Relaxed structures: In0.1875Ga0.8125P/In0.375Ga0.625As0.5625P0.4375 on GaAs(001)

Each layer is strained to the substrate's lattice, and an alloy is one quasirandom cell.

A superlattice of the two layers (As14Ga35In13P34), relaxed in r2SCAN:
96
Lattice="7.9917 0 0 0 7.9917 0 0 0 33.5598" pbc="T T T"
Ga 4.039 4.044 0.676
Ga 7.934 4.035 0.671
Ga 4.035 7.945 0.664
In 7.958 7.96 0.675
P 2.01 4.012 1.953
P 2.111 7.979 2.032
P 5.971 4.011 2.05
P 5.882 7.981 2.113
Ga 2.049 2.014 3.307
Ga 2.047 5.98 3.333
Ga 5.941 2.011 3.364
Ga 5.944 5.984 3.39
P 0.012 1.998 4.542
P 0.013 5.995 4.565
P 3.982 2.011 4.742
P 3.982 5.981 4.758
In 0.007 0.006 6.079
Ga 3.988 0.002 6.088
In 0.007 3.991 6.08
Ga 3.989 3.993 6.082
P 2.094 0.002 7.514
P 5.898 0.002 7.505
P 2.109 3.993 7.494
P 5.884 3.993 7.486
Ga 2.054 2.01 8.809
Ga 5.938 2.01 8.809
Ga 2.053 5.98 8.806
Ga 5.939 5.98 8.807
P 0.005 2.087 10.037
P 0.004 5.903 10.038
P 3.992 1.989 10.193
P 3.992 5.999 10.192
Ga 0.009 3.993 11.447
In 0.012 0 11.469
Ga 3.992 -0.001 11.523
Ga 3.99 3.994 11.487
P 2.007 3.991 12.815
P 5.992 3.991 12.767
P 2.085 0 12.923
P 5.914 0 12.885
Ga 5.973 2.03 14.132
Ga 5.976 5.956 14.119
Ga 2.032 2.022 14.195
Ga 2.03 5.965 14.182
P 7.965 2.071 15.43
P 7.965 5.915 15.411
P 4.039 2.008 15.524
P 4.04 5.976 15.504
Ga 4.043 4.002 16.83
Ga 7.939 4.002 16.79
Ga 4.082 7.975 16.843
In 7.911 7.979 16.883
As 1.985 4.02 18.113
As 2.116 7.966 18.236
As 5.998 4.008 18.314
P 5.876 7.97 18.406
In 2.029 2.041 19.747
Ga 5.953 1.971 19.711
In 2.026 5.948 19.829
Ga 5.954 6.01 19.788
As 7.884 1.973 21.181
P 7.878 6.012 21.166
As 4.1 2.096 21.283
P 4.103 5.903 21.278
Ga 4.088 4.048 22.73
In 7.917 4.042 22.735
In 7.963 7.94 22.791
In 4.02 7.954 22.764
As 2.114 4.02 24.184
P 5.884 4.023 24.236
P 2.009 7.973 24.303
P 5.979 7.979 24.336
Ga 5.952 2.029 25.545
Ga 2.041 1.981 25.592
Ga 2.08 6.015 25.645
Ga 5.921 5.977 25.597
As 7.964 2.087 26.919
As 7.966 5.909 26.918
As 4.029 1.977 27.043
P 4.034 6.017 27.03
Ga 7.94 4.006 28.408
Ga 4.029 4.053 28.363
Ga 4.087 7.934 28.459
In 7.897 7.986 28.457
As 2.006 4.032 29.695
As 2.091 7.957 29.821
As 5.958 4.019 29.882
P 5.895 7.963 30.017
In 2.037 2.041 31.317
Ga 5.937 1.989 31.294
In 2.014 5.949 31.425
Ga 5.951 5.994 31.394
As 7.884 2.092 32.752
P 7.874 5.899 32.782
As 4.091 2.008 32.876
P 4.091 5.983 32.875
